Relaxed structures from a DFT study of these cases:
- Nb (Im-3m)
- pseudomorphic Nb on Pd(100)

They can include metastable forms and reference structures, such as a clean host or a free molecule. Learned potentials proposed many of the starting structures, and made any amorphous part.

Whole layers (NbPd9, net moment 2.8 μB), relaxed in r2SCAN+rVV10 with the first 2 atoms held:
10
Lattice="2.7509 0 0 0 2.7509 0 0 0 37.6" pbc="T T F"
Pd 0 0 2
Pd 1.375 1.375 3.945
Pd 0 0 5.886
Pd 1.375 1.375 7.84
Pd 0 0 9.794
Pd 1.375 1.375 11.742
Pd 0 0 13.683
Pd 1.375 1.375 15.647
Pd 0 0 17.65
Nb 1.375 1.375 19.631

Whole layers (NbPd9), relaxed in PBEsol with the first 2 atoms held:
10
Lattice="2.7403 0 0 0 2.7403 0 0 0 37.4549" pbc="T T F"
Pd 0 0 1.992
Pd 1.37 1.37 3.93
Pd 0 0 5.862
Pd 1.37 1.37 7.799
Pd 0 0 9.733
Pd 1.37 1.37 11.67
Pd 0 0 13.607
Pd 1.37 1.37 15.559
Pd 0 0 17.552
Nb 1.37 1.37 19.517

Whole layers (NbPd9), relaxed in rev-vdW-DF2 with the first 2 atoms held:
10
Lattice="2.769 0 0 0 2.769 0 0 0 37.8474" pbc="T T F"
Pd 0 0 2.013
Pd 1.385 1.385 3.971
Pd 0 0 5.924
Pd 1.385 1.385 7.881
Pd 0 0 9.836
Pd 1.385 1.385 11.793
Pd 0 0 13.75
Pd 1.385 1.385 15.725
Pd 0 0 17.739
Nb 1.385 1.385 19.713

Whole layers (NbPd9, net moment 1.7 μB), relaxed in RPBE with the first 2 atoms held:
10
Lattice="2.8144 0 0 0 2.8144 0 0 0 38.4671" pbc="T T F"
Pd 0 0 2.046
Pd 1.407 1.407 4.036
Pd 0 0 6.019
Pd 1.407 1.407 8.012
Pd 0 0 10.003
Pd 1.407 1.407 11.995
Pd 0 0 13.984
Pd 1.407 1.407 15.991
Pd 0 0 18.046
Nb 1.407 1.407 20.02

Whole layers (Nb2Pd9), relaxed in PBEsol with the first 2 atoms held:
11
Lattice="2.7403 0 0 0 2.7403 0 0 0 37.4549" pbc="T T F"
Pd 0 0 1.992
Pd 1.37 1.37 3.93
Pd 0 0 5.862
Pd 1.37 1.37 7.799
Pd 0 0 9.734
Pd 1.37 1.37 11.67
Pd 0 0 13.607
Pd 1.37 1.37 15.558
Pd 0 0 17.57
Nb 1.37 1.37 19.565
Nb 0 0 21.812

Whole layers (Nb2Pd9), relaxed in rev-vdW-DF2 with the first 2 atoms held:
11
Lattice="2.769 0 0 0 2.769 0 0 0 37.8474" pbc="T T F"
Pd 0 0 2.013
Pd 1.385 1.385 3.971
Pd 0 0 5.923
Pd 1.385 1.385 7.881
Pd 0 0 9.836
Pd 1.385 1.385 11.793
Pd 0 0 13.75
Pd 1.385 1.385 15.724
Pd 0 0 17.759
Nb 1.385 1.385 19.76
Nb 0 0 22.015

Whole layers (Nb2Pd9, net moment 2 μB), relaxed in RPBE with the first 2 atoms held:
11
Lattice="2.8144 0 0 0 2.8144 0 0 0 38.4671" pbc="T T F"
Pd 0 0 2.046
Pd 1.407 1.407 4.036
Pd 0 0 6.019
Pd 1.407 1.407 8.013
Pd 0 0 10.005
Pd 1.407 1.407 11.996
Pd 0 0 13.986
Pd 1.407 1.407 15.993
Pd 0 0 18.068
Nb 1.407 1.407 20.081
Nb 0 0 22.341

Whole layers (Nb2Pd9, net moment 3 μB), relaxed in r2SCAN+rVV10 with the first 2 atoms held:
11
Lattice="2.7509 0 0 0 2.7509 0 0 0 37.6" pbc="T T F"
Pd 0 0 2
Pd 1.375 1.375 3.945
Pd 0 0 5.885
Pd 1.375 1.375 7.839
Pd 0 0 9.792
Pd 1.375 1.375 11.74
Pd 0 0 13.682
Pd 1.375 1.375 15.643
Pd 0 0 17.664
Nb 1.375 1.375 19.674
Nb 0 0 21.939

Whole layers (Nb2Pd9, net moment 3 μB), relaxed in r2SCAN+rVV10 with the first 2 atoms held:
11
Lattice="2.7509 0 0 0 2.7509 0 0 0 37.6" pbc="T T F"
Pd 0 0 2
Pd 1.375 1.375 3.945
Pd 2.751 0 5.885
Pd 1.375 1.375 7.838
Pd 2.75 0 9.791
Pd 1.374 1.375 11.739
Pd 2.749 0 13.681
Pd 1.373 1.375 15.642
Pd 2.748 0 17.665
Nb 1.373 1.375 19.659
Nb 2.748 1.375 22.074

Whole layers (Nb2Pd9, net moment 3 μB), relaxed in r2SCAN+rVV10 with the first 2 atoms held:
11
Lattice="2.7509 0 0 0 2.7509 0 0 0 37.6" pbc="T T F"
Pd 0 0 2
Pd 1.375 1.375 3.945
Pd 0 0 5.885
Pd 1.375 1.375 7.839
Pd 0 0 9.792
Pd 1.375 1.375 11.741
Pd 0 0 13.683
Pd 1.375 1.375 15.646
Pd 0 0 17.66
Nb 1.375 0 19.915
Nb 0 1.375 22.176

Whole layers (Nb2Pd9, net moment 3.2 μB), relaxed in r2SCAN+rVV10 with the first 2 atoms held:
11
Lattice="2.7509 0 0 0 2.7509 0 0 0 37.6" pbc="T T F"
Pd 0 0 2
Pd 1.375 1.375 3.945
Pd 0 0 5.885
Pd 1.375 1.375 7.838
Pd 2.75 0 9.791
Pd 1.374 1.375 11.74
Pd 2.749 0 13.682
Pd 1.373 1.375 15.641
Pd 2.748 0 17.644
Nb 1.372 0 19.911
Nb 2.747 0 22.346

Whole layers (Nb3Pd9), relaxed in PBEsol with the first 2 atoms held:
12
Lattice="2.7403 0 0 0 2.7403 0 0 0 37.4549" pbc="T T F"
Pd 0 0 1.992
Pd 1.37 1.37 3.93
Pd 0 0 5.861
Pd 1.37 1.37 7.797
Pd 0 0 9.732
Pd 1.371 1.371 11.667
Pd 0.001 0.001 13.604
Pd 1.371 1.371 15.553
Pd 0.001 0.001 17.553
Nb 1.371 1.371 19.558
Nb 0.001 0.001 21.925
Nb 1.372 1.372 24.249

Whole layers (Nb3Pd9), relaxed in rev-vdW-DF2 with the first 2 atoms held:
12
Lattice="2.769 0 0 0 2.769 0 0 0 37.8474" pbc="T T F"
Pd 0 0 2.013
Pd 1.385 1.385 3.971
Pd 0 0 5.923
Pd 1.385 1.385 7.88
Pd 0 0 9.836
Pd 1.385 1.385 11.791
Pd 0 0 13.749
Pd 1.385 1.385 15.721
Pd 0 0 17.745
Nb 1.385 1.385 19.756
Nb 0 0 22.127
Nb 1.384 1.384 24.461

Whole layers (Nb3Pd9, net moment 1.9 μB), relaxed in RPBE with the first 2 atoms held:
12
Lattice="2.8144 0 0 0 2.8144 0 0 0 38.4671" pbc="T T F"
Pd 0 0 2.046
Pd 1.407 1.407 4.036
Pd 0 0 6.018
Pd 1.408 1.408 8.011
Pd 0.001 0.001 10.002
Pd 1.408 1.408 11.992
Pd 0.001 0.001 13.981
Pd 1.408 1.408 15.986
Pd 0.001 0.001 18.05
Nb 1.408 1.408 20.07
Nb 0.001 0.001 22.452
Nb 1.408 1.408 24.791

Whole layers (Nb3Pd9, net moment 2.9 μB), relaxed in r2SCAN+rVV10 with the first 2 atoms held:
12
Lattice="2.7509 0 0 0 2.7509 0 0 0 37.6" pbc="T T F"
Pd 0 0 2
Pd 1.375 1.375 3.945
Pd 2.751 0 5.885
Pd 1.375 1.375 7.84
Pd 2.75 0 9.794
Pd 1.374 1.375 11.741
Pd 2.749 0 13.683
Pd 1.373 1.375 15.645
Pd 2.748 0 17.667
Nb 1.372 1.375 19.646
Nb 2.747 1.375 22.161
Nb 1.372 1.375 24.62

Whole layers (Nb3Pd9, net moment 3 μB), relaxed in r2SCAN+rVV10 with the first 2 atoms held:
12
Lattice="2.7509 0 0 0 2.7509 0 0 0 37.6" pbc="T T F"
Pd 0 0 2
Pd 1.375 1.375 3.945
Pd 0 0 5.885
Pd 1.375 1.376 7.838
Pd 0 0 9.792
Pd 1.375 1.376 11.739
Pd 0 0.001 13.681
Pd 1.375 1.377 15.641
Pd 0 0.001 17.652
Nb 1.375 1.378 19.672
Nb 0 0.002 22.055
Nb 1.376 1.378 24.408

Whole layers (Nb3Pd9, net moment 3.3 μB), relaxed in r2SCAN+rVV10 with the first 2 atoms held:
12
Lattice="2.7509 0 0 0 2.7509 0 0 0 37.6" pbc="T T F"
Pd 0 0 2
Pd 1.375 1.375 3.945
Pd 0 0 5.885
Pd 1.376 1.375 7.838
Pd 0.001 0 9.791
Pd 1.376 1.375 11.741
Pd 0.001 0 13.682
Pd 1.376 1.375 15.644
Pd 0.001 0 17.652
Nb 1.376 0 19.913
Nb 0.001 1.375 22.245
Nb 1.376 1.375 24.781

Whole layers (Nb3Pd9, net moment 3 μB), relaxed in r2SCAN+rVV10 with the first 2 atoms held:
12
Lattice="2.7509 0 0 0 2.7509 0 0 0 37.6" pbc="T T F"
Pd 0 0 2
Pd 1.375 1.375 3.945
Pd 0 0 5.885
Pd 1.375 1.375 7.838
Pd 0 0 9.791
Pd 1.375 1.375 11.74
Pd 0 0 13.682
Pd 1.375 1.375 15.645
Pd 0 0 17.642
Nb 1.375 0 19.892
Nb 0 0 22.49
Nb 1.375 1.375 24.787

Whole layers (Nb3Pd9, net moment 3 μB), relaxed in r2SCAN+rVV10 with the first 2 atoms held:
12
Lattice="2.7509 0 0 0 2.7509 0 0 0 37.6" pbc="T T F"
Pd 0 0 2
Pd 1.375 1.375 3.945
Pd 0 0 5.885
Pd 1.375 1.375 7.839
Pd 0 0 9.793
Pd 1.375 1.375 11.742
Pd 2.751 0 13.684
Pd 1.375 1.375 15.647
Pd 0 0 17.653
Nb 1.375 0 19.893
Nb 0 0 22.412
Nb 1.375 0 24.866

Whole layers (NbPd9, net moment 2.6 μB), relaxed in r2SCAN+rVV10 with the first 2 atoms held:
10
Lattice="2.7509 0 0 0 2.7509 0 0 0 37.6" pbc="T T F"
Pd 0 0 2
Pd 1.375 1.375 3.945
Pd 0 0 5.889
Pd 1.375 1.375 7.843
Pd 0 0 9.793
Pd 1.375 1.375 11.74
Pd 0 0 13.7
Pd 1.375 1.375 15.721
Nb 0 0 17.702
Pd 1.375 1.375 19.658

Whole layers (NbPd9), relaxed in PBEsol with the first 2 atoms held:
10
Lattice="2.7403 0 0 0 2.7403 0 0 0 37.4549" pbc="T T F"
Pd 0 0 1.992
Pd 1.37 1.37 3.93
Pd 0 0 5.862
Pd 1.37 1.37 7.796
Pd 0 0 9.73
Pd 1.37 1.37 11.67
Pd 0 0 13.619
Pd 1.37 1.37 15.629
Nb 0 0 17.599
Pd 1.37 1.37 19.537

Whole layers (NbPd9), relaxed in rev-vdW-DF2 with the first 2 atoms held:
10
Lattice="2.769 0 0 0 2.769 0 0 0 37.8474" pbc="T T F"
Pd 0 0 2.013
Pd 1.385 1.385 3.971
Pd 0 0 5.924
Pd 1.385 1.385 7.878
Pd 0 0 9.834
Pd 1.385 1.385 11.794
Pd 0 0 13.767
Pd 1.385 1.385 15.799
Nb 0 0 17.775
Pd 1.385 1.385 19.726

Whole layers (NbPd9, net moment 1.4 μB), relaxed in RPBE with the first 2 atoms held:
10
Lattice="2.8144 0 0 0 2.8144 0 0 0 38.4671" pbc="T T F"
Pd 0 0 2.046
Pd 1.407 1.407 4.036
Pd 0 0 6.02
Pd 1.407 1.407 8.01
Pd 0 0 10.001
Pd 1.407 1.407 11.994
Pd 0 0 13.998
Pd 1.407 1.407 16.072
Nb 0 0 18.051
Pd 1.407 1.407 20.012
